Relaxed structures: La2RuNi3

In La2RuNi3, one La atom in 8 was replaced by Ca, Y or Zr. All runs used one cell of 24 atoms, in which the atoms and the lattice relaxed.

La2RuNi3 (R-3m), relaxed in r2SCAN:
{"group": "R-3m", "cell": {"a": 5.151, "c": 13.124}, "sites": [["La", "6c", 0, 0, 0.3751], ["Ni", "9d", 0, 0.5, 0.5], ["Ru", "3a", 0, 0, 0]]}

La2RuNi3 (R-3m), relaxed in PBEsol:
{"group": "R-3m", "cell": {"a": 5.106, "c": 12.963}, "sites": [["La", "6c", 0, 0, 0.3748], ["Ni", "9d", 0, 0.5, 0.5], ["Ru", "3a", 0, 0, 0]]}

La2RuNi3 (R-3m), relaxed in r2SCAN+SOC:
{"group": "R-3m", "cell": {"a": 5.151, "c": 13.127}, "sites": [["La", "6c", 0, 0, 0.3752], ["Ni", "9d", 0, 0.5, 0.5], ["Ru", "3a", 0, 0, 0]]}

La2RuNi3 (R-3m), relaxed in HSE06:
{"group": "R-3m", "cell": {"a": 5.141, "c": 13.108}, "sites": [["La", "6c", 0, 0, 0.3748], ["Ni", "9d", 0, 0.5, 0.5], ["Ru", "3a", 0, 0, 0]]}

Ca substituting for La in La2RuNi3 (R-3m), 1 in 8, relaxed in r2SCAN:
{"group": "R3m", "cell": {"a": 10.278, "c": 13.091}, "sites": [["Ca", "3a", 0, 0, 0.6239], ["La", "3a", 0, 0, 0.379], ["La", "9b", 0.0057, 0.5028, 0.3732], ["La", "9b", 0.1671, 0.3342, 0.9577], ["Ni", "9b", 0.0831, 0.1663, 0.1661], ["Ni", "9b", 0.1658, 0.0829, 0.8326], ["Ni", "18c", 0.0848, 0.4175, 0.1676], ["Ru", "3a", 0, 0, 0.0006], ["Ru", "9b", 0.0006, 0.5003, 0.0008]]}

Ca substituting for La in La2RuNi3 (R-3m), 1 in 8, relaxed in PBEsol:
{"group": "R3m", "cell": {"a": 10.196, "c": 12.929}, "sites": [["Ca", "3a", 0, 0, 0.624], ["La", "3a", 0, 0, 0.3776], ["La", "9b", 0.0047, 0.5024, 0.3732], ["La", "9b", 0.1669, 0.3338, 0.9583], ["Ni", "9b", 0.0832, 0.1665, 0.1663], ["Ni", "9b", 0.1661, 0.083, 0.8326], ["Ni", "18c", 0.0845, 0.4174, 0.1675], ["Ru", "3a", 0, 0, 0.0004], ["Ru", "9b", 0.0008, 0.5004, 0.0007]]}

Ca substituting for La in La2RuNi3 (R-3m), 1 in 8, relaxed in r2SCAN+SOC:
{"group": "R3m", "cell": {"a": 10.276, "c": 13.098}, "sites": [["Ca", "3a", 0, 0, 0.6239], ["La", "3a", 0, 0, 0.3792], ["La", "9b", 0.0058, 0.5029, 0.3733], ["La", "9b", 0.1671, 0.3342, 0.9577], ["Ni", "9b", 0.0831, 0.1663, 0.166], ["Ni", "9b", 0.1659, 0.0829, 0.8327], ["Ni", "18c", 0.0848, 0.4175, 0.1675], ["Ru", "3a", 0, 0, 0.0006], ["Ru", "9b", 0.0007, 0.5003, 0.0007]]}

Ca substituting for La in La2RuNi3 (R-3m), 1 in 8, relaxed in HSE06:
{"group": "R3m", "cell": {"a": 10.247, "c": 13.118}, "sites": [["Ca", "3a", 0, 0, 0.6233], ["La", "3a", 0, 0, 0.3798], ["La", "9b", 0.0065, 0.5032, 0.373], ["La", "9b", 0.1674, 0.3348, 0.9573], ["Ni", "9b", 0.083, 0.1659, 0.1657], ["Ni", "9b", 0.1661, 0.083, 0.8329], ["Ni", "18c", 0.0843, 0.4168, 0.1677], ["Ru", "3a", 0, 0, 0.0009], ["Ru", "9b", 0.0025, 0.5012, 0.0009]]}

Y substituting for La in La2RuNi3 (R-3m), 1 in 8, relaxed in r2SCAN:
{"group": "R3m", "cell": {"a": 10.272, "c": 13.107}, "sites": [["La", "3a", 0, 0, 0.3764], ["La", "9b", 0.1669, 0.3338, 0.9572], ["La", "9b", 0.1674, 0.3349, 0.7082], ["Ni", "9b", 0.0839, 0.1678, 0.1674], ["Ni", "9b", 0.165, 0.0825, 0.831], ["Ni", "18c", 0.0005, 0.2465, 0.5009], ["Ru", "3a", 0, 0, 0.0008], ["Ru", "9b", 0.1695, 0.339, 0.3332], ["Y", "3a", 0, 0, 0.6264]]}

Y substituting for La in La2RuNi3 (R-3m), 1 in 8, relaxed in PBEsol:
{"group": "R3m", "cell": {"a": 10.189, "c": 12.942}, "sites": [["La", "3a", 0, 0, 0.3752], ["La", "9b", 0.1668, 0.3336, 0.9578], ["La", "9b", 0.1676, 0.3351, 0.708], ["Ni", "9b", 0.0839, 0.1678, 0.1675], ["Ni", "9b", 0.1652, 0.0826, 0.8313], ["Ni", "18c", 0.0006, 0.247, 0.5006], ["Ru", "3a", 0, 0, 0.0007], ["Ru", "9b", 0.1692, 0.3384, 0.3333], ["Y", "3a", 0, 0, 0.6264]]}

Y substituting for La in La2RuNi3 (R-3m), 1 in 8, relaxed in r2SCAN+SOC:
{"group": "R3m", "cell": {"a": 10.272, "c": 13.109}, "sites": [["La", "3a", 0, 0, 0.3764], ["La", "9b", 0.1669, 0.3338, 0.9572], ["La", "9b", 0.1673, 0.3347, 0.7082], ["Ni", "9b", 0.0839, 0.1678, 0.1674], ["Ni", "9b", 0.165, 0.0825, 0.8311], ["Ni", "18c", 0.0005, 0.2466, 0.5008], ["Ru", "3a", 0, 0, 0.0008], ["Ru", "9b", 0.1694, 0.3389, 0.3333], ["Y", "3a", 0, 0, 0.6263]]}

Y substituting for La in La2RuNi3 (R-3m), 1 in 8, relaxed in HSE06:
{"group": "R3m", "cell": {"a": 10.235, "c": 13.138}, "sites": [["La", "3a", 0, 0, 0.378], ["La", "9b", 0.1673, 0.3347, 0.9564], ["La", "9b", 0.1675, 0.3351, 0.7077], ["Ni", "9b", 0.0837, 0.1674, 0.1676], ["Ni", "9b", 0.165, 0.0825, 0.8314], ["Ni", "18c", 0.0003, 0.2466, 0.5007], ["Ru", "3a", 0, 0, 0.0016], ["Ru", "9b", 0.1699, 0.3399, 0.3332], ["Y", "3a", 0, 0, 0.6271]]}

Zr substituting for La in La2RuNi3 (R-3m), 1 in 8, relaxed in r2SCAN:
{"group": "R3m", "cell": {"a": 10.216, "c": 13.137}, "sites": [["La", "3a", 0, 0, 0.3818], ["La", "9b", 0.1675, 0.3351, 0.9549], ["La", "9b", 0.1699, 0.3399, 0.7081], ["Ni", "9b", 0.0843, 0.1685, 0.1708], ["Ni", "9b", 0.1625, 0.0813, 0.8301], ["Ni", "18c", 0.0018, 0.2441, 0.4995], ["Ru", "3a", 0, 0, 0.0037], ["Ru", "9b", 0.1782, 0.3563, 0.3307], ["Zr", "3a", 0, 0, 0.6337]]}

Zr substituting for La in La2RuNi3 (R-3m), 1 in 8, relaxed in PBEsol:
{"group": "R3m", "cell": {"a": 10.143, "c": 12.949}, "sites": [["La", "3a", 0, 0, 0.38], ["La", "9b", 0.1673, 0.3347, 0.9559], ["La", "9b", 0.1698, 0.3396, 0.7078], ["Ni", "9b", 0.0843, 0.1686, 0.1708], ["Ni", "9b", 0.1629, 0.0815, 0.8307], ["Ni", "18c", 0.0018, 0.2446, 0.4991], ["Ru", "3a", 0, 0, 0.0035], ["Ru", "9b", 0.1773, 0.3546, 0.3311], ["Zr", "3a", 0, 0, 0.6332]]}

Zr substituting for La in La2RuNi3 (R-3m), 1 in 8, relaxed in r2SCAN+SOC:
{"group": "R3m", "cell": {"a": 10.218, "c": 13.136}, "sites": [["La", "3a", 0, 0, 0.3818], ["La", "9b", 0.1675, 0.3351, 0.9549], ["La", "9b", 0.1698, 0.3396, 0.7081], ["Ni", "9b", 0.0843, 0.1685, 0.1707], ["Ni", "9b", 0.1625, 0.0813, 0.8301], ["Ni", "18c", 0.0017, 0.2441, 0.4996], ["Ru", "3a", 0, 0, 0.0036], ["Ru", "9b", 0.178, 0.356, 0.3308], ["Zr", "3a", 0, 0, 0.6335]]}

Zr substituting for La in La2RuNi3 (R-3m), 1 in 8, relaxed in HSE06:
{"group": "R3m", "cell": {"a": 10.179, "c": 13.181}, "sites": [["La", "3a", 0, 0, 0.3858], ["La", "9b", 0.1681, 0.3363, 0.9534], ["La", "9b", 0.1703, 0.3406, 0.7073], ["Ni", "9b", 0.084, 0.1679, 0.1717], ["Ni", "9b", 0.1628, 0.0814, 0.8317], ["Ni", "18c", 0.0014, 0.2449, 0.4982], ["Ru", "3a", 0, 0, 0.0048], ["Ru", "9b", 0.1805, 0.3611, 0.3302], ["Zr", "3a", 0, 0, 0.6373]]}
